Relaxed surfaces of Cr18Si5BC5O36H15 (R3)

Miller indices refer to the conventional cell with roughly a = 8.4 Å, c = 43.0 Å. A slab's termination, or an adsorbate's site, needn't be the most stable one. Unless it was free, the lattice is the bulk crystal's, which may come from another functional.

A (0001) slab (1 B, 5 C, 18 Cr, 15 H, 36 O and 5 Si atoms), relaxed in r2SCAN+rVV10+U with the first 30 atoms held:
80
Lattice="8.4489 0 0 -4.2245 7.317 0 0 0 26.6318" pbc="T T F"
Cr 5.632 0 11.105
Cr 1.409 2.44 11.105
Cr -2.816 4.877 11.105
O 7.122 0.72 12.184
O 1.287 0.79 12.184
O 4.258 0.93 12.181
O 2.901 3.164 12.181
O 5.514 3.222 12.181
O 0.03 3.366 12.17
O -1.324 5.608 12.17
O 1.294 5.66 12.17
O 4.265 5.808 12.184
Cr 2.812 0.004 13.124
Cr 7.04 2.433 13.124
Cr 2.822 4.88 13.124
Cr 0 0 13.525
Cr 4.224 2.439 13.523
Cr 0 4.878 13.492
O -1.451 3.948 14.439
O 1.531 4.087 14.439
O -0.08 6.599 14.439
O 2.778 1.506 14.472
O -0.081 1.72 14.468
O 5.755 1.653 14.472
O 4.14 4.158 14.472
O 2.776 6.387 14.468
O -2.695 6.527 14.468
Cr 1.41 2.453 15.536
Cr -2.805 4.869 15.536
Cr 1.395 7.312 15.536
H 3.678 0.545 7.144
H 6.138 2.913 7.144
H -0.54 2.964 7.141
H 2.857 3.859 7.144
H 1.927 5.368 7.141
H -1.388 6.302 7.141
H 1.907 0.493 7.151
H 7.068 1.405 7.151
H 3.698 5.419 7.151
C 2.809 0.006 7.528
C 7.039 2.429 7.528
C 2.826 4.881 7.528
Si 2.814 0.001 9.37
Si 7.041 2.437 9.37
Si 2.818 4.879 9.37
O 2.767 1.549 9.936
O 5.724 1.622 9.936
O -0.042 1.707 9.935
O -1.46 3.988 9.928
O 1.501 4.059 9.928
O 4.183 4.147 9.936
O 2.767 6.427 9.935
O -2.725 6.5 9.935
O -0.041 6.587 9.928
Cr 0 0 10.902
Cr 4.224 2.439 10.9
Cr 0 4.878 10.886
Cr -1.403 2.459 15.751
Cr 2.797 4.872 15.751
Cr -1.393 7.303 15.751
O 0.049 3.488 16.631
O -1.228 5.531 16.631
O 1.18 5.615 16.631
O 7.081 0.731 16.71
O 1.317 0.819 16.71
O 4.276 0.893 16.701
O 2.859 3.167 16.701
O 5.538 3.257 16.701
B 0 4.878 16.652
O 4.276 5.767 16.71
Si 0 0 17.275
Si 4.224 2.439 17.272
C 0 0 19.115
C 4.224 2.439 19.11
H -0.035 1.022 19.498
H 3.36 1.893 19.492
H 5.13 1.963 19.492
H 4.184 3.461 19.492
H -3.322 6.837 19.498
H 3.357 6.775 19.498
